Relaxed structures: TiN(001) on CaF2(110) (fluorite structure)

The metal film is strained to fit the substrate, and the learned potential PET-MAD placed it. DFT then relaxed the substrate's upper half and the film's two nearest planes, with the rest of the film rigid.

The substrate's slab alone (20 Ca and 40 F atoms), relaxed in r2SCAN+rVV10:
60
Lattice="3.8298 5.4162 0 -11.4894 5.4162 0 0 0 27.4773" pbc="T T F"
F -1.915 1.294 5.5
F -5.745 4.127 5.501
F -1.915 4.127 5.501
F 1.915 4.127 5.501
F -9.575 6.711 5.5
F -5.745 6.711 5.5
F -1.915 6.711 5.5
F -5.745 9.543 5.501
Ca 0 0.003 5.657
Ca -7.66 5.419 5.657
Ca -3.83 5.419 5.657
Ca 0 5.419 5.657
F 0 1.362 7.443
Ca -5.745 2.71 7.361
Ca -1.915 2.71 7.361
Ca 1.915 2.71 7.361
F -7.66 4.058 7.443
F -3.83 4.058 7.443
F 0 4.058 7.443
F -7.66 6.779 7.443
F -3.83 6.778 7.443
F 0 6.779 7.443
Ca -5.745 8.126 7.361
F -7.66 9.475 7.443
Ca 0 0 9.341
F -1.915 1.354 9.341
F -5.745 4.062 9.341
F -1.915 4.062 9.341
F 1.915 4.062 9.341
Ca -7.66 5.416 9.341
Ca -3.83 5.416 9.341
Ca 0 5.416 9.341
F -9.575 6.77 9.341
F -5.745 6.77 9.341
F -1.915 6.77 9.341
F -5.745 9.478 9.341
F 0.014 1.359 11.154
F -7.637 4.04 11.227
F -3.877 4.016 11.162
F -0.049 4.028 11.178
F -7.632 6.805 11.182
F -3.848 6.772 11.238
Ca -1.937 2.662 11.272
Ca 1.929 2.774 11.313
Ca -5.761 8.176 11.332
F -7.676 9.533 11.337
F 0.071 6.674 11.414
Ca -1.891 8.038 11.351
Ca -7.596 5.427 12.984
Ca -3.945 5.379 12.989
Ca 0.215 0.32 13.098
F -2.339 3.883 13.206
F -5.774 4.055 13.189
Ca -0.303 4.906 13.176
F 1.917 4.997 13.214
F -1.956 6.491 13.192
F -5.756 6.735 13.181
F -9.278 6.875 13.162
F -5.705 9.661 13.185
F -0.183 2.564 13.423

The substrate's slab alone (20 Ca and 40 F atoms), relaxed in r2SCAN+rVV10:
60
Lattice="3.8298 5.4162 0 -11.4894 5.4162 0 0 0 27.4773" pbc="T T F"
F -1.915 1.294 5.5
F -5.745 4.127 5.501
F -1.915 4.127 5.501
F 1.915 4.127 5.501
F -9.575 6.711 5.5
F -5.745 6.711 5.5
F -1.915 6.711 5.5
F -5.745 9.543 5.501
Ca 0 0.003 5.657
Ca -7.66 5.419 5.657
Ca -3.83 5.419 5.657
Ca 0 5.419 5.657
F 0 1.362 7.443
Ca -5.745 2.71 7.361
Ca -1.915 2.71 7.361
Ca 1.915 2.71 7.361
F -7.66 4.058 7.443
F -3.83 4.058 7.443
F 0 4.058 7.443
F -7.66 6.779 7.443
F -3.83 6.778 7.443
F 0 6.779 7.443
Ca -5.745 8.126 7.361
F -7.66 9.475 7.443
Ca 0 0 9.341
F -1.915 1.354 9.341
F -5.745 4.062 9.341
F -1.915 4.062 9.341
F 1.915 4.062 9.341
Ca -7.66 5.416 9.341
Ca -3.83 5.416 9.341
Ca 0 5.416 9.341
F -9.575 6.77 9.341
F -5.745 6.77 9.341
F -1.915 6.77 9.341
F -5.745 9.478 9.341
F 0 1.36 11.239
F -7.66 4.056 11.239
F -3.83 4.056 11.239
F 0 4.056 11.239
F -7.66 6.776 11.239
F -3.83 6.776 11.239
F 0 6.776 11.239
F -7.66 9.473 11.239
Ca -5.745 2.708 11.322
Ca -1.915 2.708 11.322
Ca 1.915 2.708 11.322
Ca -5.745 8.125 11.322
Ca 0 0.001 13.025
Ca -7.66 5.417 13.025
Ca -3.83 5.417 13.025
Ca 0 5.417 13.025
F -1.915 1.293 13.18
F -5.745 4.126 13.18
F -1.915 4.126 13.18
F 1.915 4.126 13.18
F -9.575 6.71 13.18
F -5.745 6.71 13.18
F -1.915 6.71 13.18
F -5.745 9.542 13.18

The strained film alone (36 N and 36 Ti atoms), relaxed in r2SCAN+rVV10:
72
Lattice="3.8298 5.4162 0 -11.4894 5.4162 0 0 0 27.4773" pbc="T T F"
N -0.033 0.312 15.439
N 0.393 3.321 15.439
N -2.586 3.922 15.439
N -5.564 4.524 15.439
N -8.543 5.126 15.439
N 0.818 6.33 15.439
N -2.16 6.931 15.439
N -5.139 7.533 15.439
N -8.118 8.135 15.439
Ti -1.309 2.117 15.59
Ti -4.288 2.719 15.59
Ti 2.095 4.524 15.59
Ti -0.884 5.126 15.59
Ti -3.862 5.728 15.59
Ti -6.841 6.33 15.59
Ti -9.82 6.931 15.59
Ti -3.437 8.737 15.59
Ti -6.416 9.338 15.59
Ti -0.033 0.312 17.586
N -1.309 2.117 17.565
N -4.288 2.719 17.565
Ti 0.393 3.321 17.586
Ti -2.586 3.922 17.586
Ti -5.565 4.524 17.586
N 2.095 4.524 17.565
Ti -8.543 5.126 17.586
N -0.884 5.126 17.565
N -3.862 5.728 17.565
N -6.841 6.329 17.565
Ti 0.818 6.33 17.586
N -9.82 6.931 17.565
Ti -2.16 6.931 17.586
Ti -5.139 7.533 17.586
Ti -8.118 8.135 17.586
N -3.437 8.737 17.565
N -6.416 9.338 17.565
N -0.033 0.311 19.681
Ti -1.31 2.117 19.681
Ti -4.288 2.719 19.681
N 0.393 3.32 19.681
N -2.586 3.922 19.681
N -5.565 4.524 19.681
Ti 2.095 4.524 19.681
N -8.544 5.126 19.681
Ti -0.884 5.126 19.681
Ti -3.863 5.728 19.681
Ti -6.842 6.329 19.681
N 0.818 6.329 19.681
Ti -9.82 6.931 19.681
N -2.161 6.931 19.681
N -5.139 7.533 19.681
N -8.118 8.135 19.681
Ti -3.437 8.737 19.681
Ti -6.416 9.338 19.681
Ti -0.033 0.311 21.794
N -1.31 2.117 21.794
N -4.288 2.719 21.794
Ti 0.393 3.32 21.794
Ti -2.586 3.922 21.794
Ti -5.565 4.524 21.794
N 2.095 4.524 21.794
Ti -8.544 5.126 21.794
N -0.884 5.126 21.794
N -3.863 5.728 21.794
N -6.842 6.329 21.794
Ti 0.818 6.329 21.794
N -9.82 6.931 21.794
Ti -2.161 6.931 21.794
Ti -5.139 7.533 21.794
Ti -8.118 8.135 21.794
N -3.437 8.737 21.794
N -6.416 9.338 21.794
